Relaxed structures: Fd-3m HfMo2(100) on F-43m BeS(100)

4 cells of HfMo2(100) on 10 of BeS(100), with [01-1] along [02-1]; the film is strained by +2.1% and +2.1% in the plane and −2.2% along its normal. The learned potential PET-MAD placed the film on the substrate, for up to three pairs of terminations. DFT then relaxed up to 6 Å on each side of the interface, with the rest of the substrate held and the rest of the film rigid, and the same atoms of each slab alone.

The strained slab of Fd-3m HfMo2(100) alone (28 Hf and 56 Mo atoms), relaxed in r2SCAN+rVV10:
84
Lattice="-3.4399 10.3196 0 -10.3196 -3.4399 0 0 0 25.6" pbc="T T F"
Mo -9.915 0.394 6.697
Mo -4.818 2.31 6.664
Mo -10.863 3.228 6.696
Mo -6.54 7.494 6.658
Hf -6.913 0.168 7.462
Hf -1.845 1.851 7.458
Hf -8.654 5.284 7.491
Hf -3.525 6.986 7.491
Mo -11.637 1.375 8.146
Mo -9.103 2.223 8.158
Mo -6.478 3.044 8.235
Mo -3.924 3.887 8.236
Mo -13.334 6.549 8.219
Mo -10.885 7.374 8.247
Mo -8.193 8.193 8.201
Mo -5.606 9.062 8.212
Hf -9.505 -0.809 9.13
Hf -4.35 0.93 9.146
Hf -11.243 4.414 9.143
Hf -6.072 6.104 9.139
Mo -6.523 -1.216 9.988
Mo -1.338 0.52 10.002
Mo -8.222 3.943 10.038
Mo -3.066 5.655 10.033
Mo -7.383 1.375 10.085
Mo -2.203 3.103 10.083
Mo -9.102 6.527 10.053
Mo -3.912 8.25 10.067
Hf -12.101 6.957 10.95
Hf -10.372 1.796 10.963
Hf -5.216 3.517 10.969
Hf -6.934 8.68 10.963
Mo -10.812 -1.218 11.873
Mo -8.225 -0.362 11.892
Mo -5.651 0.485 11.866
Mo -3.065 1.346 11.89
Mo -12.53 3.93 11.877
Mo -9.944 4.798 11.897
Mo -7.372 5.667 11.87
Mo -4.794 6.527 11.892
Hf -7.801 2.645 12.8
Hf -2.641 4.365 12.8
Hf -9.521 7.805 12.8
Hf -4.361 9.525 12.8
Mo -9.091 -2.085 13.722
Mo -3.932 -0.365 13.722
Mo -9.952 0.494 13.721
Mo -4.792 2.214 13.721
Mo -10.811 3.075 13.722
Mo -5.651 4.795 13.722
Mo -11.672 5.654 13.721
Mo -6.512 7.374 13.721
Hf -6.947 0.06 14.626
Hf -1.788 1.78 14.626
Hf -8.667 5.22 14.626
Hf -3.508 6.94 14.626
Mo -11.674 1.352 15.509
Mo -6.514 3.072 15.509
Mo -13.394 6.512 15.509
Mo -8.234 8.232 15.509
Mo -9.091 2.212 15.598
Mo -3.931 3.932 15.598
Mo -10.81 7.371 15.598
Mo -5.651 9.091 15.598
Hf -9.52 -0.797 16.47
Hf -4.36 0.923 16.47
Hf -11.24 4.363 16.47
Hf -6.08 6.083 16.47
Mo -6.496 -1.204 17.389
Mo -1.337 0.516 17.389
Mo -7.344 1.348 17.388
Mo -2.184 3.068 17.388
Mo -8.216 3.955 17.389
Mo -3.056 5.675 17.389
Mo -9.064 6.508 17.388
Mo -3.904 8.228 17.388
Hf -10.472 1.754 18.124
Hf -5.312 3.474 18.124
Hf -12.192 6.914 18.124
Hf -7.032 8.634 18.124
Mo -10.891 -1.249 18.883
Mo -5.731 0.471 18.883
Mo -12.611 3.911 18.883
Mo -7.451 5.631 18.883
